Relaxed structures from a DFT study of C on O's site next to C on O's site in Ga2O3 (C2/m); on the O site with 3 Ga at 1.84 to 1.94 Å

They can include metastable forms, forms that only their symmetry keeps from distorting, and reference structures, such as a clean host or a free molecule. Many lattices were held, and may come from another functional. Learned potentials proposed many of the starting structures, and made any amorphous part.

A supercell with the defect (2 C, 68 Ga and 100 O atoms, charge -2), relaxed in r2SCAN:
170
Lattice="-3.3507 -4.5598 -11.2842 -1.3888 -12.1593 5.641 -10.8679 6.0797 -5.6454" pbc="T T T"
Ga -13.502 1.505 -15.268
O -13.067 -4.583 -13.502
O -13.131 -1.581 -13.526
O -13.047 1.512 -13.499
Ga -10.197 -3.051 -12.948
Ga -10.126 0.024 -12.88
O -9.19 -4.571 -12.654
O -9.164 -1.579 -12.679
Ga -13.386 -0.034 -12.362
Ga -13.425 -6.09 -12.332
Ga -13.44 -3.067 -12.332
O -11.544 -3.106 -11.658
O -11.606 -0.219 -11.72
O -11.527 -6.097 -11.644
O -5.374 -4.589 -11.646
O -13.581 -7.607 -10.935
O -7.436 -6.096 -10.914
O -13.596 -4.591 -10.937
O -7.428 -3.107 -10.91
C -9.69 1.519 -10.525
Ga -11.69 -4.569 -10.253
Ga -11.701 -1.535 -10.271
Ga -11.693 -10.642 -10.185
Ga -11.688 -7.607 -10.213
Ga -5.54 -6.086 -10.246
Ga -5.537 -3.056 -10.246
Ga -11.626 1.52 -10.243
O -9.768 -7.599 -9.92
O -3.635 -6.088 -9.928
O -9.781 -4.58 -9.905
O -9.807 -1.581 -9.891
O -9.779 -10.639 -9.823
Ga -8.839 0.02 -9.691
Ga -8.768 -9.112 -9.597
Ga -8.773 -6.085 -9.604
Ga -8.779 -3.055 -9.622
O -12.017 -9.107 -9.05
O -5.875 -7.605 -9.086
O -12.056 -6.075 -9.084
O -5.878 -4.575 -9.076
O -12.075 -3.057 -9.093
O -5.828 -1.565 -9.051
O -12.1 -0.029 -9.087
O -12.095 3.069 -9.088
O -12.027 -12.173 -9.049
O -8.33 -0.011 -7.88
O -8.254 -12.187 -7.846
O -8.247 -9.091 -7.846
O -8.273 -6.06 -7.841
O -8.292 -3.043 -7.847
Ga -5.513 -10.664 -7.299
Ga -5.418 -7.605 -7.305
Ga -11.569 -6.062 -7.308
Ga -5.416 -4.564 -7.302
Ga -11.574 -3.033 -7.33
Ga -5.405 -1.528 -7.28
Ga -11.578 -0.008 -7.336
Ga -11.576 3.051 -7.336
Ga -11.507 -9.138 -7.239
O -10.569 1.521 -7.111
O -4.468 -12.166 -7.032
O -4.482 -9.163 -7.024
O -10.54 -7.537 -7.04
O -4.421 -6.082 -7.016
O -10.566 -4.538 -7.027
O -4.421 -3.053 -6.98
O -10.579 -1.52 -7.012
O -10.567 4.559 -7.016
Ga -8.657 -13.691 -6.665
Ga -8.723 -10.638 -6.685
Ga -8.645 -7.584 -6.664
Ga -8.655 -4.548 -6.679
Ga -2.512 -3.02 -6.715
Ga -8.66 -1.509 -6.717
Ga -8.656 1.525 -6.744
C -10.659 -10.639 -6.406
O -12.988 -8.899 -6.081
O -6.735 -13.754 -6.006
O -6.841 -10.645 -5.993
O -6.723 -7.528 -5.995
O -12.92 -6.014 -6.022
O -6.749 -4.528 -5.996
O -6.765 -1.512 -5.997
O -6.791 1.527 -6.003
O -2.758 -7.67 -5.292
O -8.804 -6.011 -5.275
O -2.639 -4.554 -5.295
O -8.819 -3.022 -5.289
O -2.743 -1.446 -5.283
O -8.836 -0.002 -5.303
O -8.835 3.035 -5.306
O -8.748 -12.38 -5.21
O -8.741 -8.901 -5.213
Ga -6.967 -12.18 -4.572
Ga -6.96 -9.086 -4.569
Ga -13.078 -7.588 -4.628
Ga -6.909 -6.051 -4.601
Ga -6.922 -3.028 -4.601
Ga -6.955 0.009 -4.606
Ga -6.956 3.048 -4.575
O -5.016 -15.224 -4.292
O -5.057 -12.147 -4.307
O -5.057 -9.118 -4.271
O -11.182 -7.539 -4.254
O -4.997 -6.036 -4.263
O -11.157 -4.549 -4.278
O -5.011 -3.032 -4.255
O -11.166 -1.528 -4.281
O -11.164 1.494 -4.337
O -5.055 0.018 -4.25
Ga -10.221 -9.143 -4.052
Ga -4.073 -13.673 -4.009
Ga -4.06 -10.635 -3.987
Ga -4.061 -7.594 -3.979
Ga -10.149 -6.068 -3.983
Ga -3.967 -4.535 -3.99
Ga -10.157 -3.038 -3.99
Ga -4.041 -1.496 -3.968
Ga -10.166 -0.012 -3.993
Ga -10.18 3.016 -4.017
O -7.3 -10.633 -3.432
O -7.218 -7.539 -3.406
O -7.281 -4.536 -3.431
O -7.299 -1.516 -3.439
O -7.328 1.513 -3.442
O -3.653 -13.635 -2.237
O -3.601 -10.625 -2.212
O -9.71 -9.105 -2.242
O -3.603 -7.596 -2.2
O -9.666 -6.074 -2.206
O -3.565 -4.551 -2.194
O -9.698 -3.043 -2.21
O -3.577 -1.515 -2.191
O -3.55 1.504 -2.197
Ga -6.845 -10.624 -1.662
Ga -6.829 -4.548 -1.654
Ga -6.839 -1.522 -1.66
Ga -6.817 -7.576 -1.63
O -5.853 -12.135 -1.354
O -5.844 -9.111 -1.359
O -11.938 -4.579 -1.397
O -5.83 -3.032 -1.368
O -5.832 -6.055 -1.311
Ga -10.039 -7.608 -1.072
Ga -3.943 -12.143 -1.043
Ga -3.937 -9.115 -1.039
Ga -3.922 -6.073 -1.044
Ga -10.037 -4.568 -1.042
Ga -3.924 -3.036 -1.038
Ga -3.928 -0.002 -1.031
O -2.042 -9.104 -0.374
O -2.037 -6.083 -0.367
O -2.028 -3.047 -0.364
O -8.162 -7.595 -0.341
O -8.16 -4.558 -0.344
O -4.105 -10.61 0.36
O -4.1 -7.594 0.361
O -10.206 -6.085 0.357
O -4.091 -4.556 0.364
Ga -2.199 -10.639 1.028
Ga -2.205 -7.605 1.035
Ga -2.206 -4.567 1.042
O -6.429 -9.12 1.368
Ga -5.429 -10.632 1.678
Ga -5.422 -7.61 1.687
O -2.577 -12.144 2.196
O -2.551 -9.126 2.189
O -2.563 -6.089 2.191
Ga -2.088 -12.166 3.963
Ga -2.084 -9.146 3.964
